Relaxed structures: Os(0001) on Ti-ended PbTiO3(100) (tetragonal perovskite structure)

The metal film is strained to fit the substrate, and the learned potential PET-MAD placed it. DFT then relaxed the substrate's upper half and the film's two nearest planes, with the rest of the film rigid.

The substrate's slab alone (36 O, 12 Pb and 12 Ti atoms), relaxed in r2SCAN+rVV10:
60
Lattice="3.8744 4.215 0 -7.7487 8.43 0 0 0 29.3866" pbc="T T F"
O -1.937 2.619 5.501
O 1.937 2.619 5.501
Pb -0.003 3.999 5.5
O -5.811 6.834 5.501
O -1.937 6.834 5.501
Pb -3.878 8.214 5.5
Pb -0.003 8.214 5.5
Pb -3.878 12.429 5.5
Ti -1.937 2.232 7.343
Ti 1.937 2.232 7.343
O -1.935 4.669 7.339
O 1.939 4.669 7.339
Ti -5.812 6.447 7.343
Ti -1.937 6.447 7.343
O -5.81 8.884 7.339
O -1.935 8.884 7.339
O 0 2.63 7.377
O -3.874 6.845 7.377
O 0 6.845 7.377
O -3.874 11.06 7.377
O -1.937 2.609 9.332
O 1.937 2.609 9.332
Pb 0 4.192 9.332
O -5.812 6.824 9.332
O -1.937 6.824 9.332
Pb -3.874 8.407 9.332
Pb 0 8.407 9.332
Pb -3.874 12.622 9.332
Ti -1.937 2.258 11.228
Ti 1.937 2.258 11.228
Ti -5.811 6.473 11.228
Ti -1.937 6.473 11.228
O 0 2.618 11.263
O -1.937 4.713 11.259
O 1.937 4.713 11.259
O -3.874 6.833 11.263
O 0 6.833 11.263
O -5.811 8.928 11.259
O -1.937 8.928 11.259
O -3.874 11.048 11.263
O -1.937 2.588 13.215
O 1.937 2.588 13.215
O -5.812 6.803 13.215
O -1.937 6.803 13.215
Pb 0 0.067 13.357
Pb -3.874 4.282 13.357
Pb 0 4.282 13.357
Pb -3.874 8.497 13.357
Ti -1.937 2.282 15.017
Ti 1.937 2.282 15.017
Ti -5.811 6.497 15.017
Ti -1.937 6.497 15.017
O -1.937 4.741 15.07
O 1.937 4.742 15.07
O -5.812 8.956 15.07
O -1.937 8.956 15.07
O 0 2.599 15.217
O -3.874 6.814 15.217
O 0 6.814 15.217
O -3.874 11.029 15.217

The strained film alone (40 Os atoms), relaxed in r2SCAN+rVV10:
40
Lattice="3.8744 4.215 0 -7.7487 8.43 0 0 0 29.3866" pbc="T T F"
Os 0.205 2.859 17.619
Os -2.507 3.28 17.619
Os 2.142 4.966 17.619
Os -0.57 5.388 17.619
Os -3.282 5.809 17.619
Os -1.345 7.917 17.619
Os -4.057 8.338 17.619
Os -6.769 8.76 17.619
Os -2.12 10.446 17.619
Os -4.832 10.867 17.619
Os -0.213 1.323 19.694
Os 1.724 3.431 19.694
Os -0.988 3.852 19.694
Os -3.7 4.274 19.694
Os 0.949 5.96 19.694
Os -1.763 6.381 19.694
Os -4.475 6.803 19.694
Os -2.538 8.91 19.694
Os -5.25 9.332 19.694
Os -3.312 11.439 19.694
Os 0.21 2.86 21.829
Os -2.502 3.281 21.829
Os 2.148 4.967 21.829
Os -0.564 5.389 21.829
Os -3.276 5.81 21.829
Os -1.339 7.918 21.829
Os -4.051 8.339 21.829
Os -6.763 8.761 21.829
Os -2.114 10.447 21.829
Os -4.826 10.868 21.829
Os -0.177 1.314 23.985
Os 1.76 3.422 23.985
Os -0.952 3.843 23.985
Os -3.664 4.265 23.985
Os 0.985 5.951 23.985
Os -1.727 6.372 23.985
Os -4.439 6.794 23.985
Os -2.502 8.901 23.985
Os -5.214 9.322 23.985
Os -3.276 11.43 23.985
